Relaxed structures from a DFT study of these cases:
- H2 adsorbed on a full inhibitor layer of trimethoxy(propyl)silane (bound by Si(nPr)(OMe)3 → SiC6H15O3* + ½ H2; 1.9 per nm²) on bare Ru(0001)
- the reaction C6H15O3Si* + H2 → Si(nPr)(OMe)3 + H* at a full inhibitor layer of trimethoxy(propyl)silane (bound by Si(nPr)(OMe)3 → SiC6H15O3* + ½ H2; 1.9 per nm²) on bare Ru(0001)

They can include metastable forms and reference structures, such as a clean host or a free molecule. Learned potentials proposed many of the starting structures, and made any amorphous part.

A slab (C12H31O6Ru100Si2), relaxed in r2SCAN+rVV10 with the first 50 atoms held:
151
Lattice="13.485 0 0 -6.7425 11.6784 0 0 0 27.5" pbc="T T F"
Ru 0 1.557 6
Ru 2.697 1.557 6
Ru 5.394 1.557 6
Ru 8.091 1.557 6
Ru 10.788 1.557 6
Ru -1.348 3.893 6
Ru 1.348 3.893 6
Ru 4.045 3.893 6
Ru 6.742 3.893 6
Ru 9.44 3.893 6
Ru -2.697 6.228 6
Ru 0 6.228 6
Ru 2.697 6.228 6
Ru 5.394 6.228 6
Ru 8.091 6.228 6
Ru -4.045 8.564 6
Ru -1.348 8.564 6
Ru 1.348 8.564 6
Ru 4.045 8.564 6
Ru 6.742 8.564 6
Ru -5.394 10.9 6
Ru -2.697 10.9 6
Ru 0 10.9 6
Ru 2.697 10.9 6
Ru 5.394 10.9 6
Ru 1.348 0.779 8.126
Ru 4.045 0.779 8.126
Ru 6.742 0.779 8.126
Ru 9.44 0.779 8.126
Ru 12.136 0.779 8.126
Ru 0 3.114 8.126
Ru 2.697 3.114 8.126
Ru 5.394 3.114 8.126
Ru 8.091 3.114 8.126
Ru 10.788 3.114 8.126
Ru -1.348 5.45 8.126
Ru 1.348 5.45 8.126
Ru 4.045 5.45 8.126
Ru 6.742 5.45 8.126
Ru 9.44 5.45 8.126
Ru -2.697 7.786 8.126
Ru 0 7.786 8.126
Ru 2.697 7.786 8.126
Ru 5.394 7.786 8.126
Ru 8.091 7.786 8.126
Ru -4.045 10.121 8.126
Ru -1.348 10.121 8.126
Ru 1.348 10.121 8.126
Ru 4.045 10.121 8.126
Ru 6.742 10.121 8.126
Ru 2.692 1.558 10.243
Ru 8.086 1.557 10.249
Ru 4.04 3.894 10.239
Ru 9.443 3.892 10.246
Ru -2.694 6.221 10.243
Ru 5.389 6.228 10.249
Ru -1.344 8.573 10.244
Ru -0.001 10.898 10.243
Ru 2.695 10.899 10.249
Ru 0 1.552 10.252
Ru 5.395 1.557 10.259
Ru 10.786 1.557 10.251
Ru -1.346 3.891 10.25
Ru 1.346 3.896 10.267
Ru 6.74 3.891 10.264
Ru -0.001 6.224 10.252
Ru 2.698 6.228 10.256
Ru 8.089 6.237 10.252
Ru -4.055 8.568 10.266
Ru 1.348 8.565 10.255
Ru 4.041 8.564 10.252
Ru 6.743 8.566 10.256
Ru -5.391 10.898 10.269
Ru -2.694 10.901 10.251
Ru 5.393 10.903 10.255
Ru 1.362 0.796 12.279
Ru 4.043 0.796 12.295
Ru 6.744 0.758 12.325
Ru 9.45 0.777 12.303
Ru 12.104 0.779 12.283
Ru -0.003 3.083 12.339
Ru 2.734 3.09 12.286
Ru 5.366 3.118 12.332
Ru 8.116 3.11 12.323
Ru 10.761 3.083 12.291
Ru 4.06 5.441 12.291
Ru 6.738 5.434 12.311
Ru 9.426 5.419 12.276
Ru -1.38 5.462 12.341
Ru 1.375 5.471 12.343
Ru -2.675 7.789 12.277
Ru 0.02 7.827 12.284
Ru 2.711 7.812 12.296
Ru 5.351 7.776 12.286
Ru -4.015 10.133 12.342
Ru -1.314 10.142 12.287
Ru 1.354 10.118 12.309
Ru 4.012 10.126 12.292
Ru 6.714 10.134 12.34
Ru 8.067 7.749 12.353
H 6.743 2.336 13.376
H 6.904 5.649 14.422
H -2.362 7.657 14.354
C -1.556 5.622 14.501
C 8.116 7.489 14.528
O -0.048 3.139 14.602
O 1.293 5.478 14.589
O -4.048 10.002 14.572
O 6.779 10.11 14.573
H 9.136 7.119 14.696
H 5.271 7.577 14.739
H 0.704 1.245 14.82
H -2.478 5.095 14.785
H -0.654 7.586 14.75
H 3.314 0.247 15.029
C -1.611 7.077 14.957
H 5.463 11.617 15.044
Si -0.095 4.737 15.107
H 3.278 5.213 15.065
C 7.12 6.495 15.128
H 2.683 6.89 15.125
Si 8.073 9.209 15.115
H 4.782 9.981 15.1
H -2.189 10.66 15.145
H 1.878 2.539 15.152
C 0.836 2.229 15.282
C 5.664 10.584 15.34
C -3.236 10.895 15.348
C 2.44 5.851 15.363
C 5.793 7.08 15.575
H 5.127 6.3 15.946
H 7.583 5.965 15.973
H 0.581 2.186 16.342
H 2.222 5.735 16.424
C -1.997 7.305 16.417
H 5.926 7.822 16.369
H 5.9 10.524 16.402
H -3.465 10.775 16.408
H -2.13 8.37 16.623
O 0.117 4.68 16.74
H -2.933 6.791 16.652
O 8.008 9.482 16.734
H -1.223 6.923 17.085
H -1.896 4.401 17.23
H 8.375 7.547 17.417
C -0.892 4.204 17.618
H -0.788 3.127 17.779
C 8.344 8.581 17.772
H -4.163 8.834 18.191
H -0.783 4.711 18.577
H 7.594 8.659 18.562

A slab (C18H45O9Ru100Si3), relaxed in r2SCAN+rVV10 with the first 50 atoms held:
175
Lattice="13.485 0 0 -6.7425 11.6784 0 0 0 27.5" pbc="T T F"
Ru 0 1.557 6
Ru 2.697 1.557 6
Ru 5.394 1.557 6
Ru 8.091 1.557 6
Ru 10.788 1.557 6
Ru -1.349 3.893 6
Ru 1.348 3.893 6
Ru 4.045 3.893 6
Ru 6.742 3.893 6
Ru 9.439 3.893 6
Ru -2.697 6.229 6
Ru 0 6.229 6
Ru 2.697 6.229 6
Ru 5.394 6.229 6
Ru 8.091 6.229 6
Ru -4.046 8.564 6
Ru -1.349 8.564 6
Ru 1.348 8.564 6
Ru 4.045 8.564 6
Ru 6.742 8.564 6
Ru -5.394 10.9 6
Ru -2.697 10.9 6
Ru 0 10.9 6
Ru 2.697 10.9 6
Ru 5.394 10.9 6
Ru 1.348 0.779 8.126
Ru 4.045 0.779 8.126
Ru 6.742 0.779 8.126
Ru 9.439 0.779 8.126
Ru 12.136 0.779 8.126
Ru 0 3.114 8.126
Ru 2.697 3.114 8.126
Ru 5.394 3.114 8.126
Ru 8.091 3.114 8.126
Ru 10.788 3.114 8.126
Ru -1.349 5.45 8.126
Ru 1.348 5.45 8.126
Ru 4.045 5.45 8.126
Ru 6.742 5.45 8.126
Ru 9.439 5.45 8.126
Ru -2.697 7.786 8.126
Ru 0 7.786 8.126
Ru 2.697 7.786 8.126
Ru 5.394 7.786 8.126
Ru 8.091 7.786 8.126
Ru -4.046 10.121 8.126
Ru -1.349 10.121 8.126
Ru 1.348 10.121 8.126
Ru 4.045 10.121 8.126
Ru 6.742 10.121 8.126
Ru 2.691 1.556 10.247
Ru 5.398 1.553 10.25
Ru -2.692 6.226 10.241
Ru 5.387 6.228 10.238
Ru -1.349 8.568 10.245
Ru 4.041 8.566 10.25
Ru 0 1.552 10.252
Ru 8.088 1.554 10.252
Ru 10.79 1.557 10.257
Ru -1.344 3.897 10.252
Ru 1.346 3.896 10.264
Ru 4.042 3.896 10.253
Ru 6.741 3.891 10.255
Ru 9.44 3.895 10.251
Ru 0.002 6.225 10.26
Ru 2.696 6.228 10.259
Ru 8.089 6.24 10.253
Ru -4.053 8.565 10.261
Ru 1.348 8.563 10.255
Ru 6.748 8.566 10.254
Ru -5.394 10.896 10.27
Ru -2.693 10.9 10.251
Ru 0.001 10.903 10.252
Ru 2.692 10.902 10.264
Ru 5.391 10.904 10.255
Ru 1.356 0.789 12.285
Ru 4.015 0.795 12.282
Ru 12.134 0.773 12.275
Ru 0 3.08 12.341
Ru 2.721 3.091 12.282
Ru 5.361 3.126 12.307
Ru 8.119 3.146 12.278
Ru 10.774 3.114 12.278
Ru 6.736 5.426 12.296
Ru 9.423 5.422 12.279
Ru 1.379 5.461 12.348
Ru 4.052 5.453 12.289
Ru -2.68 7.791 12.284
Ru -0.011 7.804 12.281
Ru 2.722 7.786 12.283
Ru 5.344 7.788 12.282
Ru -4.014 10.125 12.344
Ru -1.351 10.105 12.274
Ru 1.344 10.098 12.342
Ru 4.055 10.111 12.278
Ru 6.703 10.137 12.349
Ru 6.715 0.803 12.352
Ru 9.468 0.804 12.351
Ru -1.373 5.476 12.358
Ru 8.071 7.748 12.354
H 5.522 2.864 14.417
H 6.625 5.751 14.391
C 6.52 0.927 14.515
C -1.597 5.526 14.527
H -2.609 7.467 14.456
C 7.96 7.473 14.516
O -0.058 3.121 14.619
O 1.321 5.461 14.643
O -4.058 9.977 14.622
O 1.325 10.177 14.616
H 5.643 0.31 14.742
O 9.438 0.781 14.658
H -2.422 4.815 14.689
H 5.798 7.281 14.683
H -0.157 7.96 14.654
O 6.765 10.107 14.66
H 3.308 0.257 14.805
H 8.848 6.897 14.803
H 0.476 1.165 14.894
H 7.2 2.956 14.929
H 4.959 11.017 14.921
H 11.19 1.768 15.04
C 6.294 2.343 15.043
H 3.204 6.187 14.978
C 6.71 6.718 14.956
H 1.931 8.251 14.955
H 3.239 9.443 14.961
Si 8.002 0.088 15.127
Si -0.089 4.72 15.119
Si 8.055 9.175 15.129
H 1.79 2.323 15.175
C -1.96 6.877 15.151
C 0.721 2.141 15.324
H 9.729 2.748 15.263
H 3.025 4.454 15.3
C 2.21 9.256 15.275
C 10.165 1.755 15.417
C 2.54 5.429 15.403
C -3.46 11.018 15.404
C -0.794 7.767 15.531
C 5.695 10.487 15.531
H -2.439 10.718 15.65
H -1.134 8.744 15.884
H -2.601 6.726 16.033
H 5.236 9.603 15.979
H -0.168 7.312 16.305
H 6.073 11.136 16.323
H -4.035 11.187 16.317
H 0.477 2.168 16.388
C 6.633 6.326 16.432
H 2.117 9.353 16.358
H 10.14 1.485 16.475
C 5.778 2.433 16.479
H 2.321 5.642 16.451
H 4.875 1.828 16.601
H 5.716 5.767 16.634
H 5.527 3.464 16.739
H 7.481 5.69 16.705
O 8.182 0.024 16.771
O 0.099 4.657 16.762
O 8.016 9.374 16.773
H 6.643 7.208 17.076
H 6.526 2.078 17.19
H -4.386 7.68 17.327
H -0.563 11.371 17.265
H -1.293 3.247 17.418
H -1.86 4.93 17.42
C -0.99 4.287 17.592
C -4.55 8.719 17.629
H -3.583 9.234 17.635
H 0.547 10.037 17.641
C 0.449 11.128 17.607
H -0.677 4.386 18.632
H -4.955 8.729 18.642
H 0.577 11.521 18.617

A slab (C12H31O6Ru100Si2), relaxed in r2SCAN+rVV10 with the first 50 atoms held:
151
Lattice="13.485 0 0 -6.7425 11.6784 0 0 0 27.5" pbc="T T F"
Ru 0 1.557 6
Ru 2.697 1.557 6
Ru 5.394 1.557 6
Ru 8.091 1.557 6
Ru 10.788 1.557 6
Ru -1.349 3.893 6
Ru 1.348 3.893 6
Ru 4.045 3.893 6
Ru 6.742 3.893 6
Ru 9.439 3.893 6
Ru -2.697 6.229 6
Ru 0 6.229 6
Ru 2.697 6.229 6
Ru 5.394 6.229 6
Ru 8.091 6.229 6
Ru -4.046 8.564 6
Ru -1.349 8.564 6
Ru 1.348 8.564 6
Ru 4.045 8.564 6
Ru 6.742 8.564 6
Ru -5.394 10.9 6
Ru -2.697 10.9 6
Ru 0 10.9 6
Ru 2.697 10.9 6
Ru 5.394 10.9 6
Ru 1.348 0.779 8.126
Ru 4.045 0.779 8.126
Ru 6.742 0.779 8.126
Ru 9.439 0.779 8.126
Ru 12.136 0.779 8.126
Ru 0 3.114 8.126
Ru 2.697 3.114 8.126
Ru 5.394 3.114 8.126
Ru 8.091 3.114 8.126
Ru 10.788 3.114 8.126
Ru -1.349 5.45 8.126
Ru 1.348 5.45 8.126
Ru 4.045 5.45 8.126
Ru 6.742 5.45 8.126
Ru 9.439 5.45 8.126
Ru -2.697 7.786 8.126
Ru 0 7.786 8.126
Ru 2.697 7.786 8.126
Ru 5.394 7.786 8.126
Ru 8.091 7.786 8.126
Ru -4.046 10.121 8.126
Ru -1.349 10.121 8.126
Ru 1.348 10.121 8.126
Ru 4.045 10.121 8.126
Ru 6.742 10.121 8.126
Ru 2.691 1.558 10.249
Ru 8.088 1.558 10.244
Ru 4.043 3.892 10.246
Ru -2.693 6.222 10.244
Ru 5.389 6.228 10.243
Ru -1.345 8.571 10.246
Ru -0.001 10.9 10.248
Ru 2.696 10.899 10.249
Ru -0.001 1.552 10.25
Ru 5.394 1.558 10.258
Ru 10.786 1.558 10.252
Ru -1.345 3.895 10.252
Ru 1.34 3.898 10.264
Ru 6.743 3.889 10.256
Ru 9.439 3.891 10.254
Ru 0.002 6.225 10.26
Ru 2.696 6.229 10.251
Ru 8.09 6.235 10.253
Ru -4.049 8.568 10.264
Ru 1.351 8.565 10.25
Ru 4.043 8.565 10.256
Ru 6.746 8.565 10.251
Ru -5.392 10.898 10.27
Ru -2.693 10.896 10.251
Ru 5.392 10.903 10.258
Ru 1.344 0.789 12.281
Ru 4.059 0.778 12.311
Ru 6.755 0.769 12.302
Ru 9.437 0.783 12.304
Ru 12.106 0.776 12.283
Ru -0.009 3.079 12.338
Ru 2.715 3.102 12.303
Ru 5.402 3.117 12.326
Ru 8.103 3.097 12.303
Ru 10.76 3.085 12.292
Ru 6.733 5.421 12.301
Ru 9.424 5.421 12.279
Ru -1.374 5.474 12.348
Ru 1.377 5.467 12.341
Ru 4.055 5.457 12.285
Ru 8.077 7.748 12.344
Ru -2.676 7.784 12.285
Ru 0.015 7.826 12.292
Ru 2.715 7.811 12.294
Ru 5.348 7.78 12.28
Ru -4.02 10.127 12.341
Ru -1.311 10.139 12.29
Ru 1.351 10.125 12.305
Ru 4.013 10.127 12.297
Ru 6.711 10.134 12.347
H 4.049 2.346 13.406
H 6.7 5.726 14.367
H -2.492 7.577 14.385
C -1.589 5.569 14.514
C 7.995 7.48 14.502
O -0.093 3.138 14.596
O 1.334 5.404 14.577
H 0.059 7.876 14.625
O -4.043 9.979 14.587
O 6.775 10.111 14.624
H -2.439 4.898 14.712
H 5.836 7.24 14.669
H 0.488 1.191 14.842
H 8.895 6.927 14.798
H 3.018 0.324 14.912
C 6.76 6.696 14.934
H 3.337 5.402 15.036
Si -0.091 4.733 15.101
C -1.872 6.958 15.091
Si 8.069 9.189 15.113
H 4.82 9.655 15.149
H 5.236 11.377 15.119
H 2.523 6.98 15.166
H -2.332 10.942 15.188
C 0.667 2.157 15.323
H 1.735 2.39 15.274
C -3.409 11.041 15.325
C 2.422 5.908 15.361
C 5.596 10.385 15.399
C -0.653 7.784 15.465
H -0.927 8.803 15.745
H -2.528 6.875 15.97
H -0.105 7.329 16.296
H 0.334 2.129 16.362
H 2.232 5.72 16.417
C 6.693 6.281 16.404
H -3.681 10.979 16.379
H 5.842 10.345 16.46
H 5.816 5.655 16.587
O 0.13 4.681 16.733
H 7.579 5.701 16.677
O 8.048 9.392 16.75
H 6.634 7.155 17.056
H -1.423 3.444 17.382
H 8.927 7.631 17.434
H -3.508 9.062 17.47
C -0.948 4.404 17.614
H -1.712 5.186 17.562
C -4.537 8.71 17.609
H -0.554 4.363 18.629
H -4.837 8.904 18.639

A molecule (C6H16O3Si), relaxed in r2SCAN+rVV10:
26
C6H16O3Si
Si 0.136 -0.578 -0.455
C -1.184 2.3 0.745
C -1.388 1.837 -0.693
C -1.448 0.311 -0.837
H -1.152 3.388 0.813
H -2.001 1.952 1.383
H -0.254 1.909 1.166
H -2.312 2.276 -1.081
H -0.582 2.228 -1.323
H -2.254 -0.094 -0.214
C -0.415 -1.201 2.1
O 0.484 -0.659 1.148
H -0.821 -2.163 1.769
H -1.248 -0.516 2.288
H 0.126 -1.354 3.033
C 1.008 -3.037 -1.036
O -0.031 -2.069 -1.094
H 0.623 -3.971 -1.446
H 1.87 -2.717 -1.627
H 1.333 -3.21 -0.006
C 2.274 1.105 -0.522
O 1.441 0.13 -1.127
H 2.455 0.874 0.53
H 3.225 1.116 -1.054
H 1.824 2.1 -0.594
H -1.71 0.041 -1.866

A slab (C12H31O6Ru100Si2), relaxed in r2SCAN+rVV10 with the first 50 atoms held:
151
Lattice="13.485 0 0 -6.7425 11.6784 0 0 0 27.5" pbc="T T F"
Ru 0 1.557 6
Ru 2.697 1.557 6
Ru 5.394 1.557 6
Ru 8.091 1.557 6
Ru 10.788 1.557 6
Ru -1.348 3.893 6
Ru 1.348 3.893 6
Ru 4.045 3.893 6
Ru 6.742 3.893 6
Ru 9.44 3.893 6
Ru -2.697 6.228 6
Ru 0 6.228 6
Ru 2.697 6.228 6
Ru 5.394 6.228 6
Ru 8.091 6.228 6
Ru -4.045 8.564 6
Ru -1.348 8.564 6
Ru 1.348 8.564 6
Ru 4.045 8.564 6
Ru 6.742 8.564 6
Ru -5.394 10.9 6
Ru -2.697 10.9 6
Ru 0 10.9 6
Ru 2.697 10.9 6
Ru 5.394 10.9 6
Ru 1.348 0.779 8.126
Ru 4.045 0.779 8.126
Ru 6.742 0.779 8.126
Ru 9.44 0.779 8.126
Ru 12.136 0.779 8.126
Ru 0 3.114 8.126
Ru 2.697 3.114 8.126
Ru 5.394 3.114 8.126
Ru 8.091 3.114 8.126
Ru 10.788 3.114 8.126
Ru -1.348 5.45 8.126
Ru 1.348 5.45 8.126
Ru 4.045 5.45 8.126
Ru 6.742 5.45 8.126
Ru 9.44 5.45 8.126
Ru -2.697 7.786 8.126
Ru 0 7.786 8.126
Ru 2.697 7.786 8.126
Ru 5.394 7.786 8.126
Ru 8.091 7.786 8.126
Ru -4.045 10.121 8.126
Ru -1.348 10.121 8.126
Ru 1.348 10.121 8.126
Ru 4.045 10.121 8.126
Ru 6.742 10.121 8.126
Ru 2.691 1.559 10.244
Ru 8.087 1.557 10.25
Ru 4.04 3.894 10.237
Ru 9.443 3.893 10.246
Ru -2.692 6.221 10.244
Ru 5.387 6.228 10.242
Ru 8.091 6.236 10.25
Ru -1.344 8.571 10.246
Ru -0.001 10.898 10.242
Ru 2.695 10.9 10.249
Ru 0 1.552 10.252
Ru 5.395 1.558 10.26
Ru 10.786 1.558 10.251
Ru -1.345 3.894 10.251
Ru 1.346 3.895 10.267
Ru 6.739 3.888 10.266
Ru 0.001 6.225 10.26
Ru 2.697 6.227 10.255
Ru -4.049 8.567 10.261
Ru 1.35 8.566 10.251
Ru 4.043 8.564 10.256
Ru 6.745 8.567 10.251
Ru -5.392 10.898 10.27
Ru -2.694 10.899 10.252
Ru 5.394 10.903 10.258
Ru 1.359 0.796 12.281
Ru 4.044 0.793 12.294
Ru 6.743 0.756 12.326
Ru 9.449 0.777 12.303
Ru 12.104 0.777 12.284
Ru -0.005 3.081 12.341
Ru 2.732 3.088 12.287
Ru 5.364 3.117 12.331
Ru 8.116 3.11 12.325
Ru 10.763 3.081 12.289
Ru 4.054 5.442 12.286
Ru 6.734 5.432 12.302
Ru 9.423 5.421 12.277
Ru -1.376 5.472 12.346
Ru 1.379 5.464 12.344
Ru -2.675 7.784 12.285
Ru 0.015 7.826 12.29
Ru 2.714 7.811 12.296
Ru 5.347 7.781 12.28
Ru 8.079 7.75 12.338
Ru -4.016 10.127 12.339
Ru -1.32 10.141 12.288
Ru 1.356 10.123 12.305
Ru 4.012 10.127 12.295
Ru 6.71 10.134 12.347
H 6.742 2.336 13.374
H 6.715 5.724 14.347
H -2.497 7.58 14.378
C -1.595 5.572 14.509
C 8.004 7.485 14.496
O -0.084 3.143 14.602
O 1.328 5.414 14.582
H 0.059 7.873 14.612
O -4.042 9.986 14.582
O 6.774 10.108 14.616
H -2.446 4.904 14.71
H 5.847 7.233 14.673
H 0.567 1.216 14.843
H 8.908 6.936 14.79
H 3.083 0.327 14.859
C 6.775 6.69 14.924
Si -0.096 4.741 15.102
H 3.326 5.425 15.062
C -1.874 6.963 15.084
Si 8.071 9.194 15.108
H 4.802 9.745 15.142
H 5.302 11.445 15.128
H 2.505 7.003 15.163
H -2.323 10.902 15.239
C 0.717 2.189 15.321
H 1.777 2.456 15.258
C -3.402 11.045 15.318
C 2.407 5.933 15.37
C 5.613 10.434 15.398
C -0.655 7.791 15.452
H -0.929 8.813 15.719
H -2.529 6.883 15.965
H -0.11 7.345 16.29
H 0.399 2.153 16.365
H 2.204 5.759 16.427
C 6.722 6.251 16.387
H -3.727 11.029 16.358
H 5.859 10.371 16.458
H 5.849 5.62 16.567
H 7.612 5.67 16.643
O 0.113 4.696 16.736
O 8.049 9.398 16.745
H 6.666 7.115 17.053
H -1.445 3.449 17.355
H 8.956 7.643 17.411
H -3.507 9.094 17.474
C -0.974 4.407 17.604
H -1.738 5.189 17.552
C -4.529 8.72 17.602
H -0.59 4.354 18.622
H -4.839 8.895 18.632
